Relaxed structures from a DFT study of atomic H adsorbed on Ru(0001) precovered with 7.9 CO per nm²

They can include metastable forms and reference structures, such as a clean host or a free molecule. Learned potentials proposed many of the starting structures, and made any amorphous part.

A slab (C8HO8Ru64), relaxed in rev-vdW-DF2 with the first 32 atoms held:
81
Lattice="10.8425 0 0 -5.4212 9.3898 0 0 0 22.5" pbc="T T F"
Ru 0 1.565 6
Ru 2.711 1.565 6
Ru 5.421 1.565 6
Ru 8.132 1.565 6
Ru -1.355 3.912 6
Ru 1.355 3.912 6
Ru 4.066 3.912 6
Ru 6.777 3.912 6
Ru -2.711 6.26 6
Ru 0 6.26 6
Ru 2.711 6.26 6
Ru 5.421 6.26 6
Ru -4.066 8.607 6
Ru -1.355 8.607 6
Ru 1.355 8.607 6
Ru 4.066 8.607 6
Ru 1.355 0.783 8.138
Ru 4.066 0.783 8.138
Ru 6.777 0.783 8.138
Ru 9.487 0.783 8.138
Ru 0 3.13 8.138
Ru 2.711 3.13 8.138
Ru 5.421 3.13 8.138
Ru 8.132 3.13 8.138
Ru -1.355 5.477 8.138
Ru 1.355 5.477 8.138
Ru 4.066 5.477 8.138
Ru 6.777 5.477 8.138
Ru -2.711 7.825 8.138
Ru 0 7.825 8.138
Ru 2.711 7.825 8.138
Ru 5.421 7.825 8.138
Ru 2.718 1.563 10.243
Ru 5.421 1.564 10.241
Ru 1.367 3.911 10.244
Ru 6.782 3.911 10.243
Ru 4.074 8.596 10.247
Ru -0.003 1.571 10.262
Ru 8.148 1.57 10.262
Ru -1.348 3.904 10.266
Ru 4.071 3.907 10.253
Ru -2.708 6.257 10.264
Ru 0.01 6.255 10.266
Ru 2.701 6.256 10.265
Ru 5.443 6.255 10.265
Ru -4.054 8.588 10.26
Ru -1.348 8.6 10.26
Ru 1.357 8.586 10.26
Ru 9.491 0.772 12.33
Ru 2.707 7.823 12.314
Ru 5.426 7.825 12.312
Ru 1.324 0.746 12.391
Ru 6.811 0.748 12.386
Ru 4.069 0.796 12.401
Ru -0.012 3.118 12.385
Ru 2.736 3.108 12.431
Ru 5.402 3.108 12.427
Ru 8.149 3.121 12.389
Ru -1.353 5.482 12.397
Ru 1.356 5.517 12.368
Ru 4.072 5.534 12.399
Ru 6.783 5.514 12.366
Ru -2.742 7.799 12.373
Ru 0.03 7.799 12.378
H -1.36 2.355 13.465
C 1.436 3.827 13.826
C 6.721 3.821 13.825
C -1.337 8.69 13.795
C 4.059 2.487 13.958
C 1.162 0.631 14.293
C 6.973 0.628 14.287
C -1.356 5.49 14.31
C 4.065 5.82 14.287
O 1.31 4.006 14.992
O 6.816 4.008 14.993
O -1.365 8.53 14.973
O 4.069 2.404 15.134
O 1.072 0.577 15.44
O 7.062 0.572 15.435
O 4.062 5.978 15.429
O -1.357 5.486 15.459

A slab (C8HO8Ru64), relaxed in rev-vdW-DF2 with the first 32 atoms held:
81
Lattice="10.8425 0 0 -5.4212 9.3898 0 0 0 22.5" pbc="T T F"
Ru 0 1.565 6
Ru 2.711 1.565 6
Ru 5.421 1.565 6
Ru 8.132 1.565 6
Ru -1.355 3.912 6
Ru 1.355 3.912 6
Ru 4.066 3.912 6
Ru 6.777 3.912 6
Ru -2.711 6.26 6
Ru 0 6.26 6
Ru 2.711 6.26 6
Ru 5.421 6.26 6
Ru -4.066 8.607 6
Ru -1.355 8.607 6
Ru 1.355 8.607 6
Ru 4.066 8.607 6
Ru 1.355 0.783 8.138
Ru 4.066 0.783 8.138
Ru 6.777 0.783 8.138
Ru 9.487 0.783 8.138
Ru 0 3.13 8.138
Ru 2.711 3.13 8.138
Ru 5.421 3.13 8.138
Ru 8.132 3.13 8.138
Ru -1.355 5.477 8.138
Ru 1.355 5.477 8.138
Ru 4.066 5.477 8.138
Ru 6.777 5.477 8.138
Ru -2.711 7.825 8.138
Ru 0 7.825 8.138
Ru 2.711 7.825 8.138
Ru 5.421 7.825 8.138
Ru 6.769 3.903 10.24
Ru -1.348 8.618 10.241
Ru 4.078 8.601 10.243
Ru -0.001 1.571 10.25
Ru 2.72 1.56 10.276
Ru 5.427 1.563 10.261
Ru 8.136 1.554 10.254
Ru -1.338 3.909 10.258
Ru 1.363 3.9 10.267
Ru 4.071 3.909 10.269
Ru -2.698 6.251 10.279
Ru 0.006 6.262 10.253
Ru 2.711 6.262 10.252
Ru 5.428 6.264 10.276
Ru -4.07 8.597 10.27
Ru 1.368 8.601 10.255
Ru 4.071 0.806 12.314
Ru 0.001 3.124 12.318
Ru 2.737 3.111 12.319
Ru 5.407 3.116 12.315
Ru -1.359 5.47 12.311
Ru 6.793 5.488 12.33
Ru -2.718 7.817 12.329
Ru 5.431 7.821 12.339
Ru 1.39 0.799 12.425
Ru 6.75 0.798 12.41
Ru 9.515 0.79 12.397
Ru 8.135 3.171 12.422
Ru 1.341 5.425 12.418
Ru 4.086 5.448 12.421
Ru -0.046 7.824 12.414
Ru 2.724 7.805 12.392
H -4.038 7.041 13.421
C 8.127 3.71 14.245
C 1.105 4.922 14.235
C -0.566 7.697 14.239
C 1.899 0.871 14.254
C 9.663 0.93 14.289
C 6.457 1.025 14.275
C 4.424 5.074 14.253
C 2.68 7.668 14.289
O 2.189 0.91 15.374
O 9.735 1.017 15.438
O 6.287 1.152 15.412
O 8.133 3.996 15.368
O 0.98 4.645 15.354
O 4.607 4.86 15.376
O -0.833 7.618 15.363
O 2.652 7.603 15.441

A slab (C8HO8Ru64), relaxed in rev-vdW-DF2 with the first 32 atoms held:
81
Lattice="10.8425 0 0 -5.4212 9.3898 0 0 0 22.5" pbc="T T F"
Ru 0 1.565 6
Ru 2.711 1.565 6
Ru 5.421 1.565 6
Ru 8.132 1.565 6
Ru -1.355 3.912 6
Ru 1.355 3.912 6
Ru 4.066 3.912 6
Ru 6.777 3.912 6
Ru -2.711 6.26 6
Ru 0 6.26 6
Ru 2.711 6.26 6
Ru 5.421 6.26 6
Ru -4.066 8.607 6
Ru -1.355 8.607 6
Ru 1.355 8.607 6
Ru 4.066 8.607 6
Ru 1.355 0.783 8.138
Ru 4.066 0.783 8.138
Ru 6.777 0.783 8.138
Ru 9.487 0.783 8.138
Ru 0 3.13 8.138
Ru 2.711 3.13 8.138
Ru 5.421 3.13 8.138
Ru 8.132 3.13 8.138
Ru -1.355 5.477 8.138
Ru 1.355 5.477 8.138
Ru 4.066 5.477 8.138
Ru 6.777 5.477 8.138
Ru -2.711 7.825 8.138
Ru 0 7.825 8.138
Ru 2.711 7.825 8.138
Ru 5.421 7.825 8.138
Ru 1.361 3.909 10.242
Ru 6.789 3.907 10.241
Ru 0.007 1.566 10.251
Ru 2.728 1.567 10.258
Ru 5.414 1.567 10.257
Ru 8.134 1.566 10.253
Ru -1.349 3.906 10.261
Ru 4.073 3.901 10.258
Ru -2.715 6.255 10.264
Ru 0.018 6.253 10.265
Ru 2.707 6.255 10.263
Ru 5.436 6.254 10.263
Ru -4.064 8.589 10.259
Ru -1.348 8.595 10.252
Ru 1.367 8.586 10.26
Ru 4.074 8.592 10.258
Ru 4.069 0.754 12.34
Ru -2.717 7.816 12.312
Ru 0.011 7.815 12.315
Ru 1.375 0.744 12.391
Ru 6.759 0.742 12.388
Ru 9.492 0.799 12.382
Ru -0.015 3.115 12.384
Ru 2.734 3.109 12.441
Ru 5.405 3.108 12.439
Ru 8.15 3.119 12.389
Ru -1.353 5.511 12.405
Ru 1.357 5.513 12.366
Ru 4.072 5.504 12.392
Ru 6.782 5.514 12.362
Ru 2.685 7.803 12.376
Ru 5.443 7.806 12.377
H 9.475 2.343 13.496
C 1.391 3.806 13.826
C 6.766 3.796 13.829
C 4.083 8.665 13.788
C 4.059 2.531 13.944
C 1.464 0.599 14.295
C 6.671 0.603 14.293
C 4.069 5.571 14.305
C -1.356 5.731 14.3
O 1.268 3.999 14.991
O 6.855 4.01 14.994
O 4.056 8.595 14.976
O 4.069 2.308 15.102
O 1.51 0.524 15.443
O 6.626 0.534 15.442
O -1.357 5.86 15.446
O 4.067 5.585 15.455

A slab (C8HO8Ru64), relaxed in rev-vdW-DF2 with the first 32 atoms held:
81
Lattice="10.8425 0 0 -5.4212 9.3898 0 0 0 22.5" pbc="T T F"
Ru 0 1.565 6
Ru 2.711 1.565 6
Ru 5.421 1.565 6
Ru 8.132 1.565 6
Ru -1.355 3.912 6
Ru 1.355 3.912 6
Ru 4.066 3.912 6
Ru 6.777 3.912 6
Ru -2.711 6.26 6
Ru 0 6.26 6
Ru 2.711 6.26 6
Ru 5.421 6.26 6
Ru -4.066 8.607 6
Ru -1.355 8.607 6
Ru 1.355 8.607 6
Ru 4.066 8.607 6
Ru 1.355 0.783 8.138
Ru 4.066 0.783 8.138
Ru 6.777 0.783 8.138
Ru 9.487 0.783 8.138
Ru 0 3.13 8.138
Ru 2.711 3.13 8.138
Ru 5.421 3.13 8.138
Ru 8.132 3.13 8.138
Ru -1.355 5.477 8.138
Ru 1.355 5.477 8.138
Ru 4.066 5.477 8.138
Ru 6.777 5.477 8.138
Ru -2.711 7.825 8.138
Ru 0 7.825 8.138
Ru 2.711 7.825 8.138
Ru 5.421 7.825 8.138
Ru -1.347 3.901 10.245
Ru 6.786 3.902 10.236
Ru 2.718 1.544 10.26
Ru 0.011 1.571 10.261
Ru 5.422 1.572 10.265
Ru 8.139 1.551 10.251
Ru 1.339 3.908 10.253
Ru 4.088 3.905 10.278
Ru -2.704 6.246 10.251
Ru 2.714 6.239 10.265
Ru 0.009 6.272 10.257
Ru 5.428 6.267 10.26
Ru -4.074 8.594 10.255
Ru -1.333 8.591 10.258
Ru 1.36 8.599 10.257
Ru 4.076 8.6 10.257
Ru 1.36 0.785 12.306
Ru 4.065 0.777 12.323
Ru 0.017 3.114 12.338
Ru 1.359 5.455 12.331
Ru 4.072 5.476 12.312
Ru 0.005 7.803 12.32
Ru 5.43 7.811 12.315
Ru 6.754 0.746 12.404
Ru 9.532 0.767 12.415
Ru 2.725 3.107 12.412
Ru 5.408 3.109 12.366
Ru 8.136 3.105 12.388
Ru -1.319 5.481 12.409
Ru 6.738 5.478 12.418
Ru 2.713 7.753 12.43
Ru -2.712 7.852 12.43
H 1.407 3.847 13.445
C 3.963 2.762 13.946
C 6.457 0.468 14.262
C 9.919 0.585 14.266
C 8.084 3.076 14.289
C 6.344 5.61 14.272
C -1.047 5.657 14.282
C 2.778 7.264 14.264
C -2.767 8.295 14.276
O 4.137 2.678 15.109
O 6.287 0.305 15.394
O 10.134 0.469 15.398
O 8.061 3.062 15.442
O 6.12 5.692 15.404
O -0.89 5.762 15.422
O 2.815 6.992 15.39
O -2.798 8.548 15.405

A slab (C8HO8Ru64), relaxed in rev-vdW-DF2 with the first 32 atoms held:
81
Lattice="10.8425 0 0 -5.4212 9.3898 0 0 0 22.5" pbc="T T F"
Ru 0 1.565 6
Ru 2.711 1.565 6
Ru 5.421 1.565 6
Ru 8.132 1.565 6
Ru -1.355 3.912 6
Ru 1.355 3.912 6
Ru 4.066 3.912 6
Ru 6.777 3.912 6
Ru -2.711 6.26 6
Ru 0 6.26 6
Ru 2.711 6.26 6
Ru 5.421 6.26 6
Ru -4.066 8.607 6
Ru -1.355 8.607 6
Ru 1.355 8.607 6
Ru 4.066 8.607 6
Ru 1.355 0.783 8.138
Ru 4.066 0.783 8.138
Ru 6.777 0.783 8.138
Ru 9.487 0.783 8.138
Ru 0 3.13 8.138
Ru 2.711 3.13 8.138
Ru 5.421 3.13 8.138
Ru 8.132 3.13 8.138
Ru -1.355 5.477 8.138
Ru 1.355 5.477 8.138
Ru 4.066 5.477 8.138
Ru 6.777 5.477 8.138
Ru -2.711 7.825 8.138
Ru 0 7.825 8.138
Ru 2.711 7.825 8.138
Ru 5.421 7.825 8.138
Ru 0 1.574 10.246
Ru 6.777 3.91 10.248
Ru 0.002 6.258 10.242
Ru 2.716 6.259 10.229
Ru -1.356 8.615 10.244
Ru 1.357 8.615 10.247
Ru 4.08 8.608 10.24
Ru 5.443 1.545 10.269
Ru 2.735 1.572 10.256
Ru 8.117 1.558 10.251
Ru -1.33 3.916 10.253
Ru 1.353 3.903 10.273
Ru 4.069 3.924 10.28
Ru -2.695 6.257 10.285
Ru 5.42 6.255 10.293
Ru -4.068 8.6 10.266
Ru 0.002 3.123 12.318
Ru 2.685 3.116 12.314
Ru -1.344 5.471 12.315
Ru 6.785 5.503 12.347
Ru -2.715 7.829 12.33
Ru 5.43 7.827 12.333
Ru 1.393 0.804 12.429
Ru 4.056 0.774 12.357
Ru 6.78 0.78 12.382
Ru 9.486 0.789 12.399
Ru 8.154 3.171 12.405
Ru 1.343 5.423 12.417
Ru 4.075 5.479 12.371
Ru -0.033 7.82 12.399
Ru 2.733 7.807 12.383
Ru 5.41 3.153 12.48
H -4.043 7.053 13.426
C 5.463 1.623 13.837
C 4.901 4.395 13.983
C 1.251 4.885 14.237
C 1.735 0.855 14.296
C 9.491 0.897 14.297
C 8.137 3.617 14.256
C 2.808 7.568 14.269
C -0.393 7.727 14.267
O 5.44 1.402 15.005
O 4.838 4.575 15.145
O 1.931 0.881 15.435
O 9.504 0.959 15.449
O 8.121 3.865 15.385
O 1.195 4.587 15.355
O 2.855 7.438 15.415
O -0.587 7.654 15.402
